Relaxed point defects in CuLi3Ga2Al2Ge8N16 (P1)

Each is one defect in a periodic cell, named by the atoms that it adds and removes. Nearby atoms may have rearranged, and its site needn't be the most stable one. Unless it was free, the lattice is the bulk crystal's, which may come from another functional.

One interstitial Ga atom (Al4Cu2Ga5Ge16Li6N32, charge +2, atomic moments summing to 0.7 μB), loosely relaxed in r2SCAN:
65
Lattice="-6.321 -0.4147 7.4215 6.3232 -0.4259 7.4228 6.3285 7.4386 0.0021" pbc="T T T"
Ge 4.629 6.183 1.152
N 4.487 4.385 1.78
Ge 0.014 1.002 2.434
N -1.495 -0.075 2.556
N 1.491 -0.125 2.613
Ge 3.153 4.118 3.066
N 0.004 2.196 3.855
N 3.255 2.461 3.877
N 3.154 5.475 4.333
Ga 4.74 6.545 4.301
Ge 7.964 6.562 4.313
N 6.38 5.497 4.689
Ge -1.518 2.151 4.905
Ga 1.615 2.163 4.872
Ge 4.714 2.135 4.997
N 1.674 0.393 5.649
N 4.658 0.431 5.714
N -1.618 0.453 5.671
Li 3.2 4.547 6.148
Ge 0.02 4.523 6.16
N -1.451 3.407 6.282
N 1.525 3.441 6.307
Ge 6.341 4.527 6.325
N 4.86 3.412 6.351
N 7.837 3.42 6.409
Li 0.024 0.148 6.764
Ge -3.094 0.195 6.759
Ge 3.145 0.195 6.751
N 3.253 6.001 7.601
N 9.421 5.997 7.594
N -0.004 5.685 7.656
N 6.334 5.749 7.691
Al -1.616 2.549 7.926
Ge 1.655 2.541 7.914
N -3.167 1.558 8.028
N 3.191 1.553 8.024
Al 4.778 2.564 8.03
Ge 7.91 2.554 8.06
N 6.349 1.527 8.271
N 0.034 1.615 8.309
Al 1.704 5.773 8.562
Ge 4.759 5.642 8.666
Al 7.905 5.624 8.683
Cu 0.002 4.113 9.106
N 1.877 3.965 9.172
N 4.652 3.907 9.346
N 8.013 3.881 9.374
Li -3.131 0.615 9.838
Li 3.16 0.607 9.841
Ge 0.021 0.567 9.856
N -1.486 -0.491 9.988
N 1.501 -0.534 10.056
Ge 3.224 3.689 10.521
Cu 6.321 3.722 10.559
Ga 0.556 3.494 11.095
N 3.265 2.005 11.309
N -0.03 1.681 11.399
Ga 4.779 6.135 11.735
Ge 7.937 6.095 11.738
N 3.166 5.083 11.766
N 6.383 5.095 12.034
Ga 1.705 1.662 12.439
N 1.714 -0.106 13.125
Li 3.179 4.11 13.563
Li 0.021 -0.276 14.178

Li in place of one Ge atom (Al4Cu2Ga4Ge15Li7N32, charge -3), loosely relaxed in r2SCAN:
64
Lattice="-6.321 -0.4147 7.4215 6.3232 -0.4259 7.4228 6.3285 7.4386 0.0021" pbc="T T T"
Ge 4.711 6.061 1.154
N 4.603 4.337 1.846
Ge 0.004 1.005 2.409
N -1.501 -0.088 2.509
N 1.461 -0.147 2.577
Ge 3.14 4.056 3.014
Cu 6.269 4.111 3.109
N 3.111 2.429 3.732
N -0.046 2.17 3.867
N 3.126 5.475 4.271
Ga 4.743 6.511 4.258
Ge 7.91 6.518 4.283
N 6.364 5.505 4.584
Ga 1.661 2.152 4.848
Ge -1.586 2.157 4.892
Li 4.73 2.175 4.879
N -1.681 0.44 5.639
N 1.673 0.36 5.63
N 4.695 0.363 5.727
Li 3.188 4.501 6.083
Ge 0.012 4.534 6.155
Ge 6.271 4.496 6.173
N -1.474 3.414 6.281
N 1.488 3.425 6.323
N 7.82 3.428 6.315
N 4.805 3.514 6.36
Li 0.009 0.146 6.71
Ge -3.167 0.189 6.734
Ge 3.211 0.187 6.698
N -0.002 5.704 7.614
N 6.331 5.767 7.589
N 3.155 5.995 7.615
N 9.46 5.974 7.611
Al 4.742 2.581 7.891
N -3.168 1.593 7.966
N 3.142 1.562 8.003
Al -1.565 2.578 7.969
Ge 1.573 2.561 7.978
Ge 7.893 2.588 7.974
N 0 1.543 8.208
N 6.34 1.543 8.246
Al 1.583 5.62 8.61
Ge 4.759 5.62 8.581
Al 7.893 5.642 8.594
N 1.709 3.89 9.293
N 4.636 3.889 9.297
N 7.996 3.917 9.277
Li -3.152 0.599 9.804
Li 3.142 0.592 9.79
N -1.48 -0.528 9.929
Ge 0.009 0.617 9.865
N 1.48 -0.565 9.992
Ge 3.175 3.689 10.429
Cu 6.317 3.691 10.503
N 0.05 1.81 11.202
N 3.221 2.038 11.277
N 3.127 5.055 11.7
Ge 7.912 6.093 11.677
Ga 4.737 6.192 11.733
N 6.368 5.061 11.987
Ga 1.537 1.72 12.282
N 1.686 -0.078 13.046
Li 3.157 4.124 13.525
Li -0.007 -0.265 14.131
